Relaxed structures from a DFT study of the ligand transfer F* + Al(CH3)3 → CH3* + AlF(CH3)2, which hands CH3 to a top Ga atom (originally bonded to 3 F and 2 O; already with 2 CH3 in place of as many F; already 2.8 Å from its original site) on fluorinated β-Ga2O3(010), with 11.6 F per nm²

They can include metastable forms and reference structures, such as a clean host or a free molecule. Learned potentials proposed many of the starting structures, and made any amorphous part.

A slab (C2F30Ga48H6O56), relaxed in r2SCAN+rVV10 with the first 48 atoms held:
142
Lattice="11.595 0 0 -2.9132 11.8541 0 0 0 27.5" pbc="T T F"
F 0.421 1.846 6.002
F 6.207 1.847 6.006
F 2.45 10.017 6.001
F 8.243 10.016 6
F 1.438 5.93 6.186
F 7.235 5.929 6.186
F 4.337 5.929 6.371
F 10.134 5.93 6.371
Ga 0.072 5.023 7.224
Ga 5.868 5.022 7.224
Ga 2.802 6.839 7.224
Ga 8.6 6.838 7.224
F 1.545 0.019 7.572
F 7.342 0.02 7.572
Ga 1.18 1.976 7.566
Ga 6.975 1.976 7.567
O 1.456 3.825 7.609
F 4.438 3.794 7.647
O 7.253 3.825 7.608
F 10.237 3.793 7.646
O 1.418 8.035 7.608
O 7.216 8.034 7.609
F -1.565 8.067 7.646
F 4.232 8.066 7.645
Ga 1.692 9.885 7.566
Ga 7.489 9.884 7.566
F 1.327 11.842 7.574
F 7.126 11.844 7.573
O 0.003 5.939 8.832
O 2.871 5.923 8.832
O 5.801 5.938 8.832
O 8.669 5.922 8.832
O 2.711 2.022 8.922
O 8.508 2.022 8.923
Ga 2.882 4.02 8.894
Ga 8.68 4.019 8.893
Ga -0.009 7.841 8.893
Ga 5.79 7.84 8.894
O 0.161 9.838 8.921
O 5.959 9.839 8.92
Ga 4.268 1.071 9.055
Ga 10.066 1.071 9.054
O 0.104 1.823 9.086
O 5.9 1.823 9.087
O 2.77 10.037 9.085
O 8.567 10.038 9.085
Ga -1.396 10.79 9.053
Ga 4.402 10.79 9.053
Ga -0.045 4.865 10.34
Ga 5.755 4.852 10.329
Ga 2.9 7.008 10.328
Ga 8.719 7.004 10.327
O 4.15 3.969 10.376
O 9.946 3.985 10.384
O -1.282 7.9 10.376
O 4.518 7.872 10.376
O 1.527 3.857 10.469
O 7.331 3.862 10.466
O 1.338 8.013 10.458
O 7.135 8.005 10.487
Ga 1.511 10.025 10.543
Ga 7.341 9.991 10.542
O 10.054 0.04 10.575
O 4.264 0.082 10.607
Ga 1.345 1.846 10.556
Ga 7.127 1.879 10.573
O -1.409 11.783 10.597
O 4.42 11.82 10.564
Ga 2.957 4.074 11.878
Ga 8.777 4.077 11.912
O 5.844 5.834 11.904
O 0.049 5.895 11.885
O 2.832 5.989 11.876
O 8.643 6.012 11.884
Ga 5.673 7.739 11.887
Ga -0.091 7.806 11.899
O 0.123 1.969 12.04
O 2.755 2.089 11.995
O 8.564 2.087 11.979
O 0.102 9.777 11.957
O 5.858 9.769 11.96
O 2.75 9.879 12.023
Ga 10.116 1.094 12.093
O 5.955 1.945 12.079
O 8.488 9.914 12.113
Ga 4.305 10.821 12.092
Ga 4.335 1.097 12.194
Ga -1.47 10.768 12.164
O 4.186 4.035 13.376
O 10.044 4.09 13.388
Ga 5.839 4.759 13.424
Ga 0.045 4.924 13.449
Ga 2.857 6.974 13.433
Ga 8.676 7.017 13.414
O 4.487 7.775 13.4
O -1.346 7.906 13.39
Ga 7.104 10.009 13.434
Ga 1.318 1.904 13.525
O 1.572 3.904 13.521
O 7.468 3.951 13.475
O 1.305 7.949 13.502
Ga 1.568 9.936 13.503
O 10.117 0.033 13.606
Ga 7.136 1.89 13.634
O 7.12 7.984 13.566
O -1.473 11.848 13.635
O 1.382 11.842 13.644
O 4.356 11.816 13.63
F -0.127 2.115 14.847
F 5.798 2.371 14.772
Ga 3.067 3.783 14.822
F 3.033 9.707 14.848
O 2.624 1.945 14.943
O 8.573 2.099 14.89
Ga 8.902 3.959 14.869
F 2.859 5.846 14.859
F 5.89 5.896 14.87
F 8.604 5.934 14.886
F 0.089 6.058 14.872
Ga 5.639 7.874 14.882
Ga -0.226 8.112 14.891
O 5.957 9.766 14.903
O 0.285 9.893 14.864
Ga -0.063 11.773 14.888
Ga 9.997 1.031 15.187
Ga 4.483 10.81 15.191
F 9.733 4.074 16.4
F 4.877 7.777 16.442
F -1.129 7.881 16.356
F 10.314 0.025 16.55
F 3.283 3.964 16.569
F 4.263 11.741 16.622
F -0.579 11.834 16.619
H 5.119 1.482 16.868
H 0.48 3.203 17.181
Ga 2.674 1.927 17.312
C 4.506 1.561 17.768
C 0.901 2.45 17.847
H 0.245 1.579 17.863
H 4.581 0.627 18.325
H 4.91 2.374 18.371
H 0.939 2.88 18.849

A slab (AlC5F30Ga48H15O56), relaxed in r2SCAN+rVV10 with the first 48 atoms held:
155
Lattice="11.595 0 0 -2.9132 11.8541 0 0 0 27.5" pbc="T T F"
F 0.421 1.846 6.002
F 6.207 1.847 6.006
F 2.45 10.017 6.001
F 8.243 10.016 6
F 1.438 5.93 6.186
F 7.235 5.929 6.186
F 4.337 5.929 6.371
F 10.134 5.93 6.371
Ga 0.072 5.023 7.224
Ga 5.868 5.022 7.224
Ga 2.802 6.839 7.224
Ga 8.6 6.838 7.224
F 1.545 0.019 7.572
F 7.342 0.02 7.572
Ga 1.18 1.976 7.566
Ga 6.975 1.976 7.567
O 1.456 3.825 7.609
F 4.438 3.794 7.647
O 7.253 3.825 7.608
F 10.237 3.793 7.646
O 1.418 8.035 7.608
O 7.216 8.034 7.609
F -1.565 8.067 7.646
F 4.232 8.066 7.645
Ga 1.692 9.885 7.566
Ga 7.489 9.884 7.566
F 1.327 11.842 7.574
F 7.126 11.844 7.573
O 0.003 5.939 8.832
O 2.871 5.923 8.832
O 5.801 5.938 8.832
O 8.669 5.922 8.832
O 2.711 2.022 8.922
O 8.508 2.022 8.923
Ga 2.882 4.02 8.894
Ga 8.68 4.019 8.893
Ga -0.009 7.841 8.893
Ga 5.79 7.84 8.894
O 0.161 9.838 8.921
O 5.959 9.839 8.92
Ga 4.268 1.071 9.055
Ga 10.066 1.071 9.054
O 0.104 1.823 9.086
O 5.9 1.823 9.087
O 2.77 10.037 9.085
O 8.567 10.038 9.085
Ga -1.396 10.79 9.053
Ga 4.402 10.79 9.053
Ga 5.761 4.849 10.322
Ga 2.903 7.018 10.317
Ga 8.738 7.011 10.318
O 4.159 3.954 10.375
O 9.95 3.977 10.382
Ga -0.048 4.876 10.355
O -1.254 7.876 10.414
O 4.521 7.885 10.368
O 1.345 8.013 10.45
Ga 1.334 1.856 10.546
O 7.326 3.848 10.474
O 1.527 3.854 10.472
O 7.148 8.002 10.468
O 10.053 0.047 10.571
O 4.251 0.074 10.599
Ga 7.116 1.867 10.581
Ga 1.524 10.008 10.555
Ga 7.338 9.999 10.562
O -1.402 11.809 10.581
O 4.423 11.815 10.574
Ga 2.961 4.067 11.859
Ga 8.788 4.055 11.909
O 5.826 5.849 11.889
O 0.045 5.873 11.917
O 2.849 5.966 11.862
O 8.627 5.978 11.854
Ga 5.714 7.785 11.856
O 0.081 1.993 12.015
O 2.759 2.095 12.031
O 8.548 2.083 12.001
Ga -0.071 7.793 11.986
O 0.083 9.785 11.967
O 5.912 9.784 11.998
O 2.738 9.931 12.043
Ga 10.091 1.069 12.096
O 5.933 1.939 12.092
O 8.515 9.914 12.07
Ga -1.474 10.785 12.131
Ga 4.341 10.792 12.101
Ga 4.33 1.049 12.191
Ga 2.842 7.038 13.35
O 4.467 7.826 13.32
O 4.182 4.077 13.408
O 10.021 4.1 13.415
Ga 5.84 4.801 13.399
Ga 8.652 6.981 13.368
O 1.328 7.963 13.366
Ga 1.251 1.929 13.489
O 1.58 3.894 13.534
O 7.431 3.946 13.497
Ga 0.027 4.957 13.514
O -1.367 7.843 13.465
O 7.083 7.935 13.489
Ga 1.487 9.865 13.518
O 10.105 0.024 13.619
O 1.431 0.061 13.577
Ga 7.101 1.886 13.647
Ga 7.319 9.976 13.581
O 4.348 11.815 13.64
O 1.36 11.815 13.664
F 5.744 2.335 14.797
Ga 3.053 3.664 14.766
Ga 5.612 7.906 14.759
F 8.761 9.697 14.811
Ga -0.112 11.789 14.847
F -0.152 2.117 14.857
O 8.539 2.103 14.91
Ga 8.868 3.962 14.878
F 8.53 5.945 14.881
F 5.852 5.96 14.87
F 3.09 6.072 14.949
F 2.957 9.698 14.869
O 5.92 9.725 14.943
O 0.139 9.934 14.86
F 0.195 5.858 15.014
O 2.557 1.92 15.051
Ga 9.96 1.02 15.174
Ga -1.128 8.652 15.172
Ga 4.435 10.789 15.168
F 4.536 7.717 16.249
F 9.553 4.139 16.478
F 2.992 4.262 16.466
F 10.225 0.084 16.603
F 4.185 11.643 16.649
F -0.761 11.781 16.589
H -1.384 6.751 16.806
H 4.923 1.617 16.871
Al 3.594 6.188 16.876
C -1.521 7.828 16.865
H 1.656 7.816 16.978
H 9.044 8.06 17.135
Ga 2.409 1.788 17.248
H 0.328 3.243 17.171
H 5.634 4.604 17.214
H 1.152 6.269 17.642
C 1.982 6.978 17.603
H -0.852 8.242 17.619
C 4.27 1.649 17.745
H -0.033 1.642 17.842
C 0.697 2.452 17.824
C 5.136 5.397 17.781
H 5.9 6.135 18.04
H 4.42 0.727 18.311
H 4.577 2.491 18.365
H 2.132 7.371 18.612
H 4.812 4.936 18.721
H 0.791 2.863 18.83

A slab (AlC5F30Ga48H15O56), relaxed in r2SCAN+rVV10 with the first 48 atoms held:
155
Lattice="11.595 0 0 -2.9132 11.8541 0 0 0 27.5" pbc="T T F"
F 0.421 1.846 6.002
F 6.207 1.847 6.006
F 2.45 10.017 6.001
F 8.243 10.016 6
F 1.438 5.93 6.186
F 7.235 5.929 6.186
F 4.337 5.929 6.371
F 10.134 5.93 6.371
Ga 0.072 5.023 7.224
Ga 5.868 5.022 7.224
Ga 2.802 6.839 7.224
Ga 8.6 6.838 7.224
F 1.545 0.019 7.572
F 7.342 0.02 7.572
Ga 1.18 1.976 7.566
Ga 6.975 1.976 7.567
O 1.456 3.825 7.609
F 4.438 3.794 7.647
O 7.253 3.825 7.608
F 10.237 3.793 7.646
O 1.418 8.035 7.608
O 7.216 8.034 7.609
F -1.565 8.067 7.646
F 4.232 8.066 7.645
Ga 1.692 9.885 7.566
Ga 7.489 9.884 7.566
F 1.327 11.842 7.574
F 7.126 11.844 7.573
O 0.003 5.939 8.832
O 2.871 5.923 8.832
O 5.801 5.938 8.832
O 8.669 5.922 8.832
O 2.711 2.022 8.922
O 8.508 2.022 8.923
Ga 2.882 4.02 8.894
Ga 8.68 4.019 8.893
Ga -0.009 7.841 8.893
Ga 5.79 7.84 8.894
O 0.161 9.838 8.921
O 5.959 9.839 8.92
Ga 4.268 1.071 9.055
Ga 10.066 1.071 9.054
O 0.104 1.823 9.086
O 5.9 1.823 9.087
O 2.77 10.037 9.085
O 8.567 10.038 9.085
Ga -1.396 10.79 9.053
Ga 4.402 10.79 9.053
Ga 5.761 4.849 10.322
Ga 2.903 7.018 10.317
Ga 8.738 7.011 10.318
O 4.16 3.954 10.375
O 9.95 3.976 10.382
Ga -0.048 4.876 10.355
O -1.255 7.877 10.414
O 4.521 7.885 10.368
O 1.345 8.014 10.45
Ga 1.334 1.856 10.546
O 7.327 3.848 10.474
O 1.527 3.854 10.472
O 7.148 8.002 10.469
O 10.053 0.047 10.571
O 4.251 0.074 10.599
Ga 7.116 1.867 10.58
Ga 1.524 10.009 10.554
Ga 7.338 9.999 10.562
O -1.402 11.809 10.581
O 4.423 11.815 10.574
Ga 2.962 4.067 11.858
Ga 8.788 4.054 11.909
O 5.827 5.849 11.888
O 0.045 5.873 11.916
O 2.848 5.966 11.861
O 8.625 5.978 11.854
Ga 5.714 7.784 11.855
O 0.081 1.993 12.016
O 2.759 2.095 12.031
O 8.548 2.083 12.001
Ga -0.072 7.794 11.985
O 0.083 9.785 11.967
O 5.912 9.784 11.998
O 2.737 9.931 12.043
Ga 10.091 1.068 12.097
O 5.934 1.939 12.092
O 8.515 9.914 12.071
Ga -1.474 10.786 12.132
Ga 4.341 10.792 12.102
Ga 4.331 1.05 12.191
Ga 2.841 7.038 13.349
O 4.467 7.825 13.32
O 4.183 4.076 13.407
O 10.021 4.1 13.415
Ga 5.84 4.801 13.399
Ga 8.652 6.98 13.368
O 1.327 7.963 13.366
Ga 1.253 1.929 13.489
O 1.58 3.895 13.533
O 7.432 3.947 13.497
Ga 0.027 4.958 13.514
O -1.368 7.843 13.464
O 7.083 7.935 13.489
Ga 1.486 9.864 13.517
O 10.105 0.024 13.619
O 1.432 0.062 13.578
Ga 7.102 1.886 13.647
Ga 7.318 9.976 13.581
O 4.349 11.814 13.64
O 1.36 11.815 13.664
F 5.746 2.335 14.797
Ga 3.053 3.668 14.766
Ga 5.611 7.906 14.758
F 8.76 9.699 14.811
Ga -0.11 11.79 14.848
F -0.151 2.117 14.857
O 8.54 2.103 14.909
Ga 8.868 3.962 14.879
F 8.531 5.945 14.883
F 5.852 5.959 14.871
F 3.09 6.068 14.945
F 2.957 9.697 14.868
O 5.92 9.725 14.944
O 0.137 9.934 14.86
F 0.198 5.856 15.015
O 2.56 1.922 15.052
Ga 9.961 1.02 15.175
Ga -1.132 8.654 15.171
Ga 4.434 10.788 15.169
F 4.532 7.717 16.246
F 9.555 4.136 16.479
F 2.997 4.265 16.468
F 10.225 0.086 16.605
F 4.179 11.64 16.649
F -0.753 11.783 16.592
H -1.312 6.76 16.821
H 4.932 1.608 16.87
Al 3.595 6.188 16.877
H 1.585 7.729 16.907
C -1.526 7.825 16.861
H 9.016 7.984 17.092
Ga 2.419 1.792 17.247
H 0.338 3.248 17.173
H 5.643 4.614 17.224
C 1.986 6.983 17.603
H -0.916 8.295 17.631
C 4.28 1.654 17.745
H -0.023 1.647 17.844
C 0.707 2.456 17.825
C 5.139 5.405 17.787
H 1.193 6.251 17.774
H 5.898 6.149 18.046
H 4.427 0.74 18.323
H 4.589 2.504 18.352
H 2.172 7.499 18.549
H 4.816 4.945 18.727
H 0.803 2.868 18.831

A slab (AlC5F30Ga48H15O56), relaxed in r2SCAN+rVV10 with the first 48 atoms held:
155
Lattice="11.595 0 0 -2.9132 11.8541 0 0 0 27.5" pbc="T T F"
F 0.421 1.846 6.002
F 6.207 1.847 6.006
F 2.45 10.017 6.001
F 8.243 10.016 6
F 1.438 5.93 6.186
F 7.235 5.929 6.186
F 4.337 5.929 6.371
F 10.134 5.93 6.371
Ga 0.072 5.023 7.224
Ga 5.868 5.022 7.224
Ga 2.802 6.839 7.224
Ga 8.6 6.838 7.224
F 1.545 0.019 7.572
F 7.342 0.02 7.572
Ga 1.18 1.976 7.566
Ga 6.975 1.976 7.567
O 1.456 3.825 7.609
F 4.438 3.794 7.647
O 7.253 3.825 7.608
F 10.237 3.793 7.646
O 1.418 8.035 7.608
O 7.216 8.034 7.609
F -1.565 8.067 7.646
F 4.232 8.066 7.645
Ga 1.692 9.885 7.566
Ga 7.489 9.884 7.566
F 1.327 11.842 7.574
F 7.126 11.844 7.573
O 0.003 5.939 8.832
O 2.871 5.923 8.832
O 5.801 5.938 8.832
O 8.669 5.922 8.832
O 2.711 2.022 8.922
O 8.508 2.022 8.923
Ga 2.882 4.02 8.894
Ga 8.68 4.019 8.893
Ga -0.009 7.841 8.893
Ga 5.79 7.84 8.894
O 0.161 9.838 8.921
O 5.959 9.839 8.92
Ga 4.268 1.071 9.055
Ga 10.066 1.071 9.054
O 0.104 1.823 9.086
O 5.9 1.823 9.087
O 2.77 10.037 9.085
O 8.567 10.038 9.085
Ga -1.396 10.79 9.053
Ga 4.402 10.79 9.053
Ga 5.756 4.848 10.324
Ga -0.045 4.864 10.335
Ga 2.904 7.011 10.327
Ga 8.722 7 10.333
O 4.152 3.965 10.37
O 9.944 3.987 10.385
O -1.278 7.898 10.39
O 4.522 7.878 10.377
O 1.524 3.853 10.465
O 7.336 3.864 10.467
O 1.339 8.011 10.463
O 7.14 8.004 10.482
Ga 1.514 10.02 10.542
O 10.061 0.04 10.581
O 4.263 0.078 10.604
Ga 1.341 1.844 10.555
Ga 7.13 1.877 10.57
Ga 7.344 9.988 10.551
O -1.41 11.783 10.595
O 4.423 11.819 10.563
Ga 2.959 4.072 11.869
Ga 8.777 4.082 11.912
O 5.846 5.836 11.892
O 0.048 5.89 11.88
O 2.826 5.984 11.869
O 8.66 6.025 11.904
Ga 5.686 7.743 11.888
Ga -0.09 7.8 11.919
O 0.112 1.974 12.042
O 2.755 2.09 11.985
O 8.561 2.081 11.985
O 0.104 9.77 11.957
O 5.881 9.776 11.974
O 2.753 9.884 12.026
Ga 10.113 1.085 12.101
O 5.95 1.961 12.067
O 8.499 9.901 12.121
Ga 4.321 10.811 12.086
Ga 4.337 1.102 12.183
Ga -1.465 10.764 12.158
O 4.194 4.039 13.356
O 10.038 4.059 13.387
Ga 5.841 4.77 13.411
Ga 0.04 4.893 13.425
Ga 2.855 6.955 13.432
Ga 8.686 7.047 13.432
O 4.469 7.775 13.381
Ga 1.328 1.917 13.512
O 1.58 3.894 13.508
O 7.468 3.961 13.473
O -1.307 7.885 13.464
O 1.32 7.949 13.512
O 7.09 7.961 13.535
Ga 1.562 9.952 13.494
Ga 7.147 9.976 13.48
O 1.435 0.017 13.602
O 4.292 0.004 13.638
O 10.119 0.025 13.639
Ga 7.125 1.897 13.621
O 4.347 11.827 13.609
F 5.792 2.377 14.763
Ga 3.095 3.79 14.815
O 0.261 9.914 14.831
O 2.627 1.957 14.94
F -0.113 2.095 14.881
O 8.555 2.114 14.893
Ga 8.889 3.978 14.867
F 2.848 5.822 14.857
F 5.9 5.897 14.862
F 0.067 5.986 14.852
F 8.618 5.952 14.903
Ga 5.604 7.871 14.869
Ga -0.126 8.088 14.932
F 2.996 9.742 14.882
O 5.907 9.759 14.888
Ga -0.085 11.771 14.864
Ga 9.979 1.069 15.16
H 8.635 10.117 15.204
Ga 4.453 10.827 15.171
H 8.159 8.521 15.932
C 8.655 9.482 16.114
H -1.887 9.286 16.324
F 9.691 4.063 16.415
F 4.756 7.706 16.377
F 2.083 0.003 16.513
F 7.308 0.009 16.55
F 3.449 3.929 16.542
F -0.239 7.776 16.632
F 10.291 0.223 16.696
H 5.032 1.287 16.743
H 0.622 3.464 17.091
Ga 2.636 1.918 17.223
C 4.417 1.316 17.645
H 5.345 9.561 17.689
Al 7.846 10.459 17.692
C 0.964 2.69 17.779
H 0.194 1.924 17.862
H 4.395 0.326 18.101
H 4.897 2.014 18.332
C 6.127 9.853 18.39
H -1.481 11.272 18.73
H 1.096 3.153 18.758
H 6.294 8.975 19.025
H 5.704 10.627 19.039
C -2.503 11.091 19.065
H 0.045 0.146 19.554
H -2.448 10.33 19.851

A slab (C3F29Ga48H9O56), relaxed in r2SCAN+rVV10 with the first 48 atoms held:
145
Lattice="11.595 0 0 -2.9132 11.8541 0 0 0 27.5" pbc="T T F"
F 0.421 1.846 6.002
F 6.207 1.847 6.006
F 2.45 10.017 6.001
F 8.243 10.016 6
F 1.438 5.93 6.186
F 7.235 5.929 6.186
F 4.337 5.929 6.371
F 10.134 5.93 6.371
Ga 0.072 5.023 7.224
Ga 5.868 5.022 7.224
Ga 2.802 6.839 7.224
Ga 8.6 6.838 7.224
F 1.545 0.019 7.572
F 7.342 0.02 7.572
Ga 1.18 1.976 7.566
Ga 6.975 1.976 7.567
O 1.456 3.825 7.609
F 4.438 3.794 7.647
O 7.253 3.825 7.608
F 10.237 3.793 7.646
O 1.418 8.035 7.608
O 7.216 8.034 7.609
F -1.565 8.067 7.646
F 4.232 8.066 7.645
Ga 1.692 9.885 7.566
Ga 7.489 9.884 7.566
F 1.327 11.842 7.574
F 7.126 11.844 7.573
O 0.003 5.939 8.832
O 2.871 5.923 8.832
O 5.801 5.938 8.832
O 8.669 5.922 8.832
O 2.711 2.022 8.922
O 8.508 2.022 8.923
Ga 2.882 4.02 8.894
Ga 8.68 4.019 8.893
Ga -0.009 7.841 8.893
Ga 5.79 7.84 8.894
O 0.161 9.838 8.921
O 5.959 9.839 8.92
Ga 4.268 1.071 9.055
Ga 10.066 1.071 9.054
O 0.104 1.823 9.086
O 5.9 1.823 9.087
O 2.77 10.037 9.085
O 8.567 10.038 9.085
Ga -1.396 10.79 9.053
Ga 4.402 10.79 9.053
Ga -0.044 4.859 10.336
Ga 5.747 4.851 10.331
Ga 2.899 7.01 10.323
Ga 8.72 7.001 10.326
O 4.144 3.975 10.385
O 9.945 3.976 10.386
O -1.285 7.897 10.373
O 4.517 7.88 10.373
O 1.336 8.012 10.449
Ga 1.358 1.843 10.545
O 1.525 3.857 10.462
O 7.326 3.859 10.472
O 7.139 8.009 10.494
Ga 1.509 10.023 10.544
Ga 7.353 9.988 10.541
O 10.046 0.036 10.569
O 4.268 0.079 10.602
Ga 7.118 1.88 10.574
O -1.414 11.776 10.611
O 4.419 11.822 10.565
Ga 2.945 4.081 11.905
Ga 8.777 4.07 11.913
O 5.846 5.847 11.901
O 0.029 5.891 11.878
O 2.847 5.998 11.869
O 8.629 5.996 11.878
Ga 5.663 7.747 11.885
Ga -0.088 7.803 11.891
O 0.098 9.774 11.949
O 0.129 1.96 12.042
O 2.761 2.09 11.954
O 8.565 2.088 11.995
O 5.856 9.774 11.962
O 2.743 9.868 12.033
Ga 10.12 1.097 12.067
O 5.949 1.944 12.08
O 8.497 9.94 12.121
Ga 4.289 10.817 12.085
Ga 4.326 1.088 12.196
Ga -1.448 10.794 12.22
O 4.186 4.048 13.398
O 10.032 4.099 13.413
Ga 5.821 4.786 13.422
Ga 0.05 4.929 13.447
Ga 2.855 6.971 13.43
Ga 8.668 7.006 13.4
O 4.488 7.789 13.416
O -1.364 7.895 13.368
Ga 7.113 9.997 13.416
Ga 1.361 1.9 13.488
O 1.578 3.938 13.492
O 7.441 3.947 13.496
O 1.296 7.928 13.466
Ga 1.518 9.93 13.497
O 10.133 0.037 13.601
Ga 7.101 1.892 13.637
O 7.121 7.982 13.558
O 1.391 11.825 13.629
O 4.379 11.819 13.621
O -1.428 11.84 13.715
O 2.634 1.983 14.815
F 5.784 2.282 14.814
F -0.111 2.146 14.885
O 8.544 2.11 14.92
Ga 3.108 3.753 14.896
Ga 8.868 3.986 14.873
F 2.842 5.881 14.871
F 5.899 5.914 14.879
F 8.592 5.945 14.896
F 0.037 6.073 14.886
Ga 5.653 7.878 14.882
Ga -0.258 8.101 14.874
F 3.03 9.731 14.893
O 0.26 9.848 14.853
O 5.999 9.782 14.911
Ga 2.975 0.039 15.026
Ga 9.996 1.097 15.086
Ga 4.491 10.804 15.163
F -1.25 7.941 16.319
F 9.642 4.055 16.448
F 10.542 0.182 16.548
F 5.005 7.823 16.499
F 3.418 4.028 16.588
F 4.533 11.718 16.635
C 3.336 0.038 16.951
H 4.427 0.13 16.995
H 1.38 2.66 17.35
H 0.156 10.96 17.443
H 2.96 0.919 17.476
H -2.069 9.818 17.57
H -0.355 2.794 17.726
Ga 0.43 0.415 17.907
C 0.584 2.318 18.014
C -2.386 10.43 18.417
H 8.213 10.108 18.726
H 0.844 2.604 19.034
H -1.682 10.289 19.236
